Relaxed crystal structures

NbMoB4 (P6/mmm), relaxed in r2SCAN:
{"group": "P6/mmm", "cell": {"a": 3.08, "c": 6.552}, "sites": [["Nb", "1a", 0, 0, 0], ["Mo", "1b", 0, 0, 0.5], ["B", "4h", "1/3", "2/3", 0.2526]]}
